Relaxed structures from a DFT study of the reaction Be (adatom) + Al (top layer) → Be (top layer) + Al (adatom) (incorporation of an adatom) on clean AlN(10-10)

They can include metastable forms and reference structures, such as a clean host or a free molecule. Learned potentials proposed many of the starting structures, and made any amorphous part.

A slab (Al48BeH16N48), relaxed in r2SCAN+rVV10 with the first 48 atoms held:
113
Lattice="12.4152 0 0 0 9.9456 0 0 0 22.5" pbc="T T F"
H 0 4.48 6
H 3.104 4.48 6
H 6.208 4.48 6
H 9.311 4.48 6
H 0 9.453 6
H 3.104 9.453 6
H 6.208 9.453 6
H 9.311 9.453 6
H 0 2.213 6.542
H 3.104 2.213 6.542
H 6.208 2.213 6.542
H 9.311 2.213 6.542
H 0 7.186 6.542
H 3.104 7.186 6.542
H 6.208 7.186 6.542
H 9.311 7.186 6.542
Al 0 0 7.501
Al 3.104 0 7.501
Al 6.208 0 7.501
Al 9.311 0 7.501
N 0 1.898 7.501
N 3.104 1.898 7.501
N 6.208 1.898 7.501
N 9.311 1.898 7.501
Al 0 4.973 7.501
Al 3.104 4.973 7.501
Al 6.208 4.973 7.501
Al 9.311 4.973 7.501
N 0 6.871 7.501
N 3.104 6.871 7.501
N 6.208 6.871 7.501
N 9.311 6.871 7.501
Al 1.552 2.486 8.397
Al 4.656 2.486 8.397
Al 7.76 2.486 8.397
Al 10.863 2.486 8.397
N 1.552 4.385 8.397
N 4.656 4.385 8.397
N 7.76 4.385 8.397
N 10.863 4.385 8.397
Al 1.552 7.459 8.397
Al 4.656 7.459 8.397
Al 7.76 7.459 8.397
Al 10.863 7.459 8.397
N 1.552 9.357 8.397
N 4.656 9.357 8.397
N 7.76 9.357 8.397
N 10.863 9.357 8.397
N 1.554 1.882 10.186
N 4.659 1.876 10.168
N 7.746 1.877 10.171
N 10.873 1.88 10.177
Al 1.554 4.93 10.213
Al 4.657 4.926 10.216
Al 7.739 4.944 10.17
Al 10.88 4.945 10.174
N 1.546 6.844 10.184
N 4.659 6.84 10.183
N 7.76 6.85 10.177
N 10.864 6.85 10.181
Al 1.564 9.915 10.202
Al 4.652 9.913 10.2
Al 7.741 9.917 10.192
Al 10.873 9.917 10.189
Al 9.302 2.463 11.012
N 9.311 4.358 11.029
Al 9.308 7.483 11.015
Al 0.009 2.481 11.063
Al 3.126 2.472 11.087
Al 6.187 2.474 11.08
N 3.097 4.361 11.088
N 6.242 4.366 11.11
N 12.386 4.37 11.13
Al 3.107 7.449 11.062
Al 0.006 7.456 11.053
Al 6.202 7.451 11.058
N 0.001 9.342 11.091
N 3.107 9.335 11.093
N 6.205 9.335 11.095
N 9.311 9.349 11.066
N 9.295 1.861 12.822
Al 9.302 4.971 12.761
N 0.011 1.881 12.91
N 3.179 1.884 12.895
N 6.144 1.901 12.892
N 3.099 6.788 12.886
N 6.238 6.781 12.903
N 9.306 6.847 12.865
N 12.394 6.818 12.912
Al 9.301 9.915 12.917
Al 6.16 0.005 12.975
Al 3.131 4.87 12.988
Al 6.197 4.87 12.998
Al 12.404 4.917 13
Al 0.022 9.915 12.954
Al 3.14 9.938 12.986
Be 4.653 2.665 13.396
Al 1.625 2.581 13.549
Al 4.658 7.516 13.529
Al 1.567 7.561 13.531
Al 7.744 7.62 13.504
Al 10.859 7.619 13.507
Al 7.719 2.486 13.554
Al 10.84 2.493 13.575
N 4.674 4.233 13.683
N 1.562 9.315 13.713
N 4.661 9.253 13.725
N 7.752 9.366 13.704
N 10.856 9.365 13.705
N 1.53 4.336 13.754
N 7.894 4.316 13.825
N 10.732 4.333 13.81
Al 9.307 4.109 15.194

A slab (Al48BeH16N48), relaxed in r2SCAN+rVV10 with the first 48 atoms held:
113
Lattice="12.4152 0 0 0 9.9456 0 0 0 22.5" pbc="T T F"
H 0 4.48 6
H 3.104 4.48 6
H 6.208 4.48 6
H 9.311 4.48 6
H 0 9.453 6
H 3.104 9.453 6
H 6.208 9.453 6
H 9.311 9.453 6
H 0 2.213 6.542
H 3.104 2.213 6.542
H 6.208 2.213 6.542
H 9.311 2.213 6.542
H 0 7.186 6.542
H 3.104 7.186 6.542
H 6.208 7.186 6.542
H 9.311 7.186 6.542
Al 0 0 7.501
Al 3.104 0 7.501
Al 6.208 0 7.501
Al 9.311 0 7.501
N 0 1.898 7.501
N 3.104 1.898 7.501
N 6.208 1.898 7.501
N 9.311 1.898 7.501
Al 0 4.973 7.501
Al 3.104 4.973 7.501
Al 6.208 4.973 7.501
Al 9.311 4.973 7.501
N 0 6.871 7.501
N 3.104 6.871 7.501
N 6.208 6.871 7.501
N 9.311 6.871 7.501
Al 1.552 2.486 8.397
Al 4.656 2.486 8.397
Al 7.76 2.486 8.397
Al 10.863 2.486 8.397
N 1.552 4.385 8.397
N 4.656 4.385 8.397
N 7.76 4.385 8.397
N 10.863 4.385 8.397
Al 1.552 7.459 8.397
Al 4.656 7.459 8.397
Al 7.76 7.459 8.397
Al 10.863 7.459 8.397
N 1.552 9.357 8.397
N 4.656 9.357 8.397
N 7.76 9.357 8.397
N 10.863 9.357 8.397
N 1.557 1.878 10.181
N 4.648 1.87 10.17
N 7.754 1.874 10.183
N 10.87 1.878 10.194
Al 1.553 4.934 10.19
Al 4.663 4.928 10.195
Al 7.756 4.932 10.196
Al 10.857 4.933 10.195
N 4.661 6.845 10.17
N 7.762 6.85 10.176
N 1.548 6.85 10.175
N 10.861 6.851 10.177
Al 1.558 9.927 10.184
Al 4.667 9.917 10.19
Al 7.75 9.914 10.209
Al 10.857 9.918 10.197
Al 3.114 7.435 11.026
Al 6.209 7.448 11.05
Al 12.41 7.449 11.027
Al 9.304 7.455 11.046
Al 0.017 2.491 11.06
Al 3.119 2.491 11.076
Al 6.186 2.475 11.083
Al 9.299 2.48 11.061
N 3.097 4.372 11.062
N 6.214 4.363 11.067
N 9.313 4.366 11.087
N 12.414 4.373 11.084
N 0.017 9.338 11.101
N 3.095 9.325 11.087
N 6.196 9.334 11.109
N 9.316 9.341 11.102
Al 3.203 0.004 12.874
N 0.037 1.861 12.918
N 3.149 1.875 12.893
N 6.133 1.877 12.891
N 9.297 1.859 12.906
Al 3.146 4.881 12.939
Al 12.411 4.926 12.942
N 3.119 6.812 12.853
N 6.209 6.8 12.872
N 9.306 6.83 12.879
N 12.406 6.846 12.868
Al 12.376 9.917 12.913
Al 6.181 0 13.004
Al 6.182 4.872 12.959
Al 9.298 4.918 12.958
Al 9.294 9.908 12.979
Be 4.664 2.663 13.385
Al 7.692 2.588 13.536
Al 10.862 2.602 13.533
Al 1.57 7.472 13.486
Al 4.67 7.529 13.512
Al 7.743 7.559 13.521
Al 10.847 7.566 13.517
Al 1.623 2.641 13.604
N 4.652 4.227 13.646
N 7.758 4.342 13.726
N 1.555 4.406 13.712
N 10.866 4.354 13.718
N 7.744 9.31 13.738
N 10.876 9.319 13.747
N 1.575 9.275 13.807
N 4.629 9.273 13.766
Al 1.783 0.299 15.343
